Relaxed structures from a DFT study of Mo4P3 (Pnma)

They can include metastable forms and reference structures, such as a clean host or a free molecule. Learned potentials proposed many of the starting structures, and made any amorphous part.

A crystal (Mo4P3), relaxed in rev-vdW-DF2:
{"group": "Pnma", "cell": {"a": 12.465, "b": 3.155, "c": 20.495}, "sites": [["Mo", "4c", 0.0095, 0.25, 0.3275], ["Mo", "4c", 0.0951, 0.25, 0.9664], ["Mo", "4c", 0.0992, 0.75, 0.5272], ["Mo", "4c", 0.1155, 0.75, 0.8529], ["Mo", "4c", 0.1211, 0.25, 0.189], ["Mo", "4c", 0.1942, 0.25, 0.7268], ["Mo", "4c", 0.2025, 0.75, 0.3866], ["Mo", "4c", 0.2029, 0.75, 0.0844], ["P", "4c", 0.0162, 0.25, 0.7747], ["P", "4c", 0.0183, 0.75, 0.4189], ["P", "4c", 0.0417, 0.25, 0.0806], ["P", "4c", 0.1784, 0.75, 0.6368], ["P", "4c", 0.1998, 0.25, 0.2951], ["P", "4c", 0.2452, 0.25, 0.4727]]}
